Relaxed structures from a DFT study of one Ni atom on free-standing graphene with a 21.8° tilt boundary of pentagons and heptagons

They can include metastable forms and reference structures, such as a clean host or a free molecule. Learned potentials proposed many of the starting structures, and made any amorphous part.

A slab (C96Ni, net moment 2 μB), relaxed in r2SCAN+rVV10:
97
Lattice="13.051 0 0 0 19.346 0 0 0 14" pbc="T T F"
C 11.609 0.729 6.301
C 10.248 1.112 6.349
C 11.609 18.625 6.303
C 1.511 0.004 6.367
C 2.905 0.004 6.423
C 8.018 0.004 6.439
C 9.406 0.004 6.362
C 3.746 1.109 6.443
C 0.954 1.403 6.378
C 12.604 1.731 6.359
C 9.775 2.382 6.432
C 9.775 16.972 6.439
C 12.604 17.623 6.363
C 0.954 17.951 6.382
C 3.746 18.245 6.446
C 10.248 18.242 6.352
C 5.098 0.723 6.464
C 7.471 1.39 6.475
C 6.08 1.718 6.491
C 3.259 2.385 6.469
C 1.853 2.541 6.458
C 8.363 2.526 6.483
C 5.607 3.091 6.521
C 12.127 3.104 6.453
C 4.214 3.42 6.517
C 10.735 3.421 6.477
C 1.386 3.879 6.507
C 7.907 3.873 6.54
C 13.049 4.172 6.512
C 13.049 15.182 6.52
C 1.386 15.475 6.516
C 7.907 15.481 6.549
C 4.214 15.935 6.525
C 10.735 15.934 6.485
C 5.607 16.264 6.528
C 12.127 16.251 6.46
C 1.853 16.814 6.464
C 8.363 16.829 6.49
C 3.259 16.969 6.475
C 6.08 17.637 6.496
C 7.471 17.964 6.479
C 5.098 18.631 6.466
C 6.524 4.166 6.558
C 3.741 4.744 6.563
C 10.264 4.743 6.551
C 2.32 4.949 6.561
C 8.842 4.944 6.573
C 6.06 5.521 6.602
C 12.585 5.523 6.574
C 4.677 5.814 6.608
C 11.201 5.813 6.591
C 1.846 6.272 6.619
C 8.371 6.268 6.631
C 0.453 6.598 6.623
C 6.977 6.596 6.642
C 10.742 7.161 6.647
C 0.453 12.756 6.631
C 6.977 12.759 6.649
C 1.846 13.083 6.627
C 8.371 13.086 6.639
C 4.677 13.54 6.617
C 11.201 13.541 6.6
C 6.06 13.834 6.611
C 12.585 13.832 6.582
C 2.32 14.406 6.571
C 8.842 14.41 6.582
C 3.741 14.611 6.572
C 10.264 14.611 6.56
C 6.524 15.188 6.566
C 4.218 7.161 6.655
C 2.804 7.304 6.669
C 9.328 7.303 6.671
C 6.503 7.968 6.68
C 13.03 7.968 6.667
C 5.111 8.293 6.68
C 11.636 8.293 6.669
C 2.318 8.573 6.72
C 8.843 8.573 6.722
C 0.965 8.96 6.71
C 7.49 8.96 6.718
C 3.17 9.677 6.732
C 4.556 9.677 6.705
C 9.695 9.677 6.729
C 11.082 9.677 6.697
C 0.965 10.395 6.712
C 7.49 10.394 6.72
C 2.318 10.781 6.724
C 8.843 10.781 6.726
C 5.111 11.061 6.684
C 11.636 11.061 6.673
C 6.503 11.387 6.685
C 13.03 11.386 6.672
C 2.804 12.05 6.676
C 9.328 12.051 6.677
C 4.218 12.194 6.661
C 10.742 12.194 6.653
Ni 13.017 0.006 7.699

A slab (C96Ni, net moment 2 μB), relaxed in r2SCAN+rVV10:
97
Lattice="13.051 0 0 0 19.346 0 0 0 14" pbc="T T F"
C 1.489 0.02 6.247
C 2.898 0.013 6.236
C 5.101 0.723 6.242
C 3.753 1.116 6.239
C 0.942 1.405 6.25
C 6.085 1.717 6.247
C 3.259 2.384 6.233
C 1.843 2.529 6.239
C 8.369 2.521 6.247
C 5.609 3.088 6.235
C 12.13 3.089 6.241
C 4.215 3.417 6.23
C 10.737 3.414 6.237
C 1.383 3.874 6.233
C 7.909 3.869 6.232
C 6.526 4.163 6.229
C 13.049 4.164 6.231
C 3.741 4.741 6.223
C 10.265 4.739 6.223
C 2.32 4.943 6.223
C 8.844 4.94 6.221
C 6.061 5.517 6.22
C 12.585 5.517 6.22
C 4.678 5.81 6.219
C 11.202 5.809 6.217
C 1.846 6.266 6.215
C 8.372 6.264 6.212
C 0.452 6.592 6.215
C 6.978 6.592 6.213
C 4.218 7.157 6.215
C 10.742 7.156 6.212
C 2.804 7.3 6.211
C 9.328 7.299 6.207
C 6.503 7.963 6.215
C 13.028 7.963 6.215
C 5.111 8.289 6.219
C 11.635 8.289 6.216
C 2.317 8.569 6.213
C 8.843 8.569 6.208
C 0.964 8.955 6.217
C 7.49 8.955 6.215
C 3.17 9.672 6.224
C 4.556 9.672 6.227
C 9.694 9.672 6.22
C 11.081 9.673 6.224
C 0.964 10.389 6.231
C 7.489 10.39 6.231
C 2.318 10.775 6.236
C 8.842 10.776 6.234
C 5.111 11.055 6.242
C 11.635 11.054 6.239
C 6.503 11.381 6.245
C 13.028 11.38 6.242
C 3.754 18.244 6.233
C 5.106 18.633 6.249
C 8.027 0.002 6.278
C 9.412 0.002 6.289
C 11.619 0.72 6.273
C 10.266 1.106 6.271
C 7.476 1.388 6.257
C 12.602 1.718 6.255
C 9.782 2.377 6.251
C 2.804 12.043 6.251
C 9.328 12.046 6.252
C 4.218 12.187 6.254
C 10.742 12.188 6.253
C 0.451 12.751 6.256
C 6.978 12.753 6.262
C 1.846 13.076 6.261
C 8.371 13.081 6.266
C 4.678 13.534 6.267
C 11.2 13.534 6.268
C 6.061 13.829 6.272
C 12.583 13.827 6.267
C 2.318 14.399 6.268
C 8.843 14.405 6.281
C 3.742 14.604 6.272
C 10.264 14.605 6.283
C 6.527 15.184 6.282
C 13.045 15.178 6.274
C 1.378 15.461 6.268
C 7.909 15.477 6.288
C 4.221 15.926 6.276
C 10.734 15.931 6.296
C 5.612 16.26 6.28
C 12.125 16.256 6.29
C 1.841 16.808 6.253
C 8.367 16.825 6.295
C 3.263 16.96 6.254
C 9.779 16.969 6.304
C 6.086 17.634 6.272
C 12.586 17.628 6.291
C 0.932 17.962 6.263
C 7.476 17.96 6.284
C 10.26 18.242 6.305
C 11.613 18.628 6.295
Ni 2.174 18.179 7.793

A slab (C96Ni, net moment 2 μB), relaxed in r2SCAN+rVV10:
97
Lattice="13.051 0 0 0 19.346 0 0 0 14" pbc="T T F"
C 4.218 7.157 6.146
C 10.744 7.157 6.147
C 2.804 7.3 6.141
C 9.329 7.3 6.141
C 6.503 7.964 6.136
C 13.03 7.965 6.137
C 5.111 8.29 6.134
C 11.637 8.29 6.135
C 2.318 8.57 6.122
C 8.844 8.569 6.121
C 0.966 8.956 6.122
C 7.49 8.956 6.121
C 3.17 9.673 6.113
C 4.557 9.673 6.121
C 9.696 9.673 6.113
C 11.082 9.673 6.121
C 0.966 10.39 6.114
C 7.49 10.39 6.114
C 2.318 10.777 6.109
C 8.844 10.777 6.109
C 5.111 11.057 6.121
C 11.637 11.056 6.121
C 6.503 11.382 6.12
C 13.03 11.382 6.12
C 2.804 12.047 6.117
C 9.33 12.046 6.118
C 4.218 12.189 6.122
C 10.744 12.189 6.123
C 0.454 12.753 6.127
C 6.977 12.754 6.126
C 1.847 13.081 6.128
C 8.372 13.082 6.128
C 4.676 13.536 6.133
C 11.204 13.536 6.135
C 6.059 13.829 6.136
C 12.587 13.828 6.139
C 2.32 14.405 6.144
C 8.843 14.405 6.144
C 3.741 14.607 6.145
C 10.267 14.606 6.148
C 1.504 0 6.202
C 2.889 0 6.204
C 8.01 0 6.201
C 9.404 0 6.198
C 5.092 0.72 6.202
C 11.631 0.724 6.224
C 3.742 1.105 6.206
C 10.26 1.113 6.211
C 0.953 1.39 6.207
C 7.468 1.387 6.2
C 6.077 1.714 6.197
C 12.622 1.727 6.217
C 3.258 2.378 6.2
C 9.775 2.39 6.214
C 1.847 2.524 6.2
C 8.362 2.523 6.201
C 5.605 3.087 6.19
C 12.136 3.09 6.203
C 4.213 3.414 6.19
C 10.738 3.417 6.201
C 1.385 3.87 6.19
C 7.905 3.871 6.187
C 0.002 4.166 6.188
C 6.522 4.163 6.181
C 3.741 4.739 6.177
C 10.267 4.741 6.181
C 2.32 4.941 6.176
C 8.843 4.941 6.177
C 6.059 5.517 6.167
C 12.587 5.519 6.17
C 4.676 5.81 6.163
C 11.204 5.811 6.166
C 1.847 6.266 6.158
C 8.372 6.265 6.157
C 0.454 6.593 6.154
C 6.977 6.592 6.153
C 0.002 15.181 6.157
C 6.522 15.183 6.15
C 1.385 15.476 6.16
C 7.905 15.475 6.157
C 4.213 15.932 6.161
C 10.738 15.929 6.17
C 5.605 16.26 6.163
C 12.136 16.256 6.175
C 1.847 16.822 6.177
C 8.362 16.823 6.177
C 3.258 16.968 6.177
C 9.775 16.956 6.189
C 6.076 17.632 6.18
C 12.622 17.619 6.199
C 0.953 17.956 6.193
C 7.468 17.96 6.186
C 3.742 18.241 6.194
C 10.26 18.233 6.198
C 5.092 18.626 6.194
C 11.631 18.622 6.215
Ni 10.752 19.337 7.891

A slab (C96Ni, net moment 2 μB), relaxed in r2SCAN+rVV10:
97
Lattice="13.051 0 0 0 19.346 0 0 0 14" pbc="T T F"
C 11.609 0.723 6.304
C 0.954 1.398 6.342
C 12.604 1.726 6.317
C 11.61 18.62 6.322
C 1.51 -0.002 6.372
C 8.018 -0.001 6.436
C 9.407 -0.001 6.385
C 10.249 1.106 6.354
C 7.471 1.385 6.44
C 3.259 2.38 6.423
C 9.775 2.377 6.383
C 1.853 2.536 6.394
C 8.363 2.52 6.419
C 5.607 3.086 6.442
C 12.127 3.099 6.369
C 4.214 3.415 6.429
C 10.734 3.416 6.386
C 1.386 3.875 6.398
C 7.906 3.869 6.433
C 6.523 4.162 6.442
C 13.05 4.168 6.393
C 3.74 4.739 6.43
C 10.264 4.739 6.416
C 2.32 4.944 6.421
C 8.841 4.94 6.433
C 6.059 5.516 6.449
C 12.585 5.519 6.418
C 4.677 5.81 6.447
C 11.201 5.809 6.427
C 1.846 6.267 6.44
C 0.453 6.595 6.44
C 10.734 15.929 6.447
C 12.127 16.246 6.425
C 1.853 16.809 6.444
C 9.775 16.967 6.433
C 12.604 17.617 6.353
C 0.954 17.945 6.372
C 10.249 18.238 6.381
C 2.904 -0.001 6.453
C 5.097 0.718 6.47
C 3.744 1.104 6.452
C 6.079 1.713 6.454
C 8.371 6.264 6.453
C 6.977 6.592 6.46
C 4.218 7.157 6.461
C 10.742 7.157 6.452
C 2.804 7.3 6.461
C 9.328 7.299 6.463
C 6.503 7.963 6.476
C 13.029 7.964 6.46
C 5.11 8.289 6.477
C 11.636 8.289 6.465
C 2.318 8.569 6.478
C 8.843 8.569 6.483
C 0.965 8.955 6.478
C 7.489 8.956 6.49
C 3.17 9.672 6.495
C 4.556 9.672 6.494
C 9.694 9.672 6.495
C 11.081 9.672 6.486
C 0.965 10.389 6.494
C 7.489 10.389 6.508
C 2.318 10.775 6.504
C 8.843 10.776 6.511
C 5.111 11.056 6.507
C 11.636 11.055 6.495
C 6.503 11.382 6.513
C 13.029 11.381 6.496
C 2.804 12.045 6.509
C 9.328 12.046 6.514
C 4.218 12.188 6.512
C 10.742 12.188 6.504
C 0.453 12.75 6.496
C 6.977 12.753 6.519
C 1.846 13.078 6.501
C 8.371 13.081 6.517
C 4.677 13.535 6.512
C 11.201 13.536 6.492
C 6.059 13.829 6.517
C 12.585 13.826 6.483
C 2.32 14.401 6.49
C 8.841 14.405 6.504
C 3.74 14.606 6.499
C 10.264 14.606 6.486
C 6.523 15.184 6.51
C 13.05 15.177 6.457
C 1.385 15.47 6.462
C 7.906 15.476 6.5
C 4.214 15.931 6.492
C 5.607 16.259 6.501
C 8.363 16.825 6.471
C 3.259 16.965 6.473
C 6.079 17.633 6.492
C 7.471 17.96 6.47
C 3.744 18.241 6.48
C 5.097 18.627 6.488
Ni 13.025 0.027 7.696

A slab (C96), relaxed in r2SCAN+rVV10:
96
Lattice="13.051 0 0 0 19.346 0 0 0 14" pbc="T T F"
C 1.502 0.004 6.991
C 2.889 0.004 6.986
C 8.028 0.004 6.995
C 9.415 0.004 6.995
C 5.094 0.722 6.989
C 11.62 0.722 6.995
C 3.741 1.109 6.987
C 10.266 1.109 6.996
C 0.948 1.389 6.993
C 7.474 1.389 6.995
C 6.08 1.715 6.993
C 12.606 1.715 6.995
C 3.255 2.379 6.991
C 9.781 2.379 6.997
C 1.841 2.522 6.993
C 8.367 2.522 6.996
C 5.606 3.087 6.994
C 12.132 3.087 6.996
C 4.213 3.415 6.994
C 10.738 3.415 6.997
C 1.382 3.87 6.995
C 7.907 3.87 6.997
C 6.524 4.163 6.997
C 13.049 4.163 6.997
C 3.74 4.74 6.997
C 10.266 4.74 6.998
C 2.318 4.941 6.997
C 8.843 4.941 6.999
C 6.06 5.518 6.999
C 12.585 5.518 6.999
C 4.676 5.811 7
C 11.202 5.811 7
C 1.845 6.266 7.002
C 8.371 6.266 7.002
C 0.452 6.594 7.002
C 6.977 6.594 7.002
C 4.217 7.159 7.004
C 10.742 7.159 7.003
C 2.803 7.302 7.007
C 9.328 7.302 7.006
C 6.503 7.967 7.006
C 13.028 7.967 7.005
C 5.11 8.292 7.006
C 11.635 8.292 7.005
C 2.317 8.573 7.013
C 8.843 8.573 7.012
C 0.964 8.959 7.01
C 7.489 8.959 7.011
C 3.169 9.677 7.014
C 4.556 9.677 7.009
C 9.694 9.677 7.013
C 11.081 9.677 7.008
C 0.964 10.395 7.01
C 7.489 10.395 7.011
C 2.317 10.782 7.013
C 8.843 10.782 7.012
C 5.11 11.062 7.007
C 11.635 11.062 7.006
C 6.503 11.388 7.007
C 13.028 11.388 7.006
C 2.803 12.052 7.008
C 9.328 12.052 7.007
C 4.217 12.195 7.007
C 10.742 12.195 7.005
C 0.452 12.76 7.004
C 6.977 12.76 7.005
C 1.845 13.088 7.005
C 8.371 13.088 7.004
C 4.676 13.543 7.004
C 11.202 13.543 7.002
C 6.06 13.836 7.003
C 12.585 13.836 7.002
C 2.318 14.413 7.002
C 8.843 14.413 7.001
C 3.74 14.615 7.002
C 10.266 14.615 7
C 6.524 15.191 7
C 13.049 15.191 7
C 1.382 15.484 6.999
C 7.907 15.484 6.999
C 4.213 15.94 6.998
C 10.738 15.94 6.997
C 5.606 16.267 6.998
C 12.132 16.267 6.997
C 1.841 16.832 6.996
C 8.367 16.832 6.997
C 3.255 16.975 6.994
C 9.781 16.975 6.995
C 6.08 17.64 6.995
C 12.606 17.64 6.996
C 0.948 17.965 6.995
C 7.474 17.965 6.996
C 3.741 18.246 6.988
C 10.266 18.246 6.993
C 5.094 18.632 6.99
C 11.62 18.632 6.994
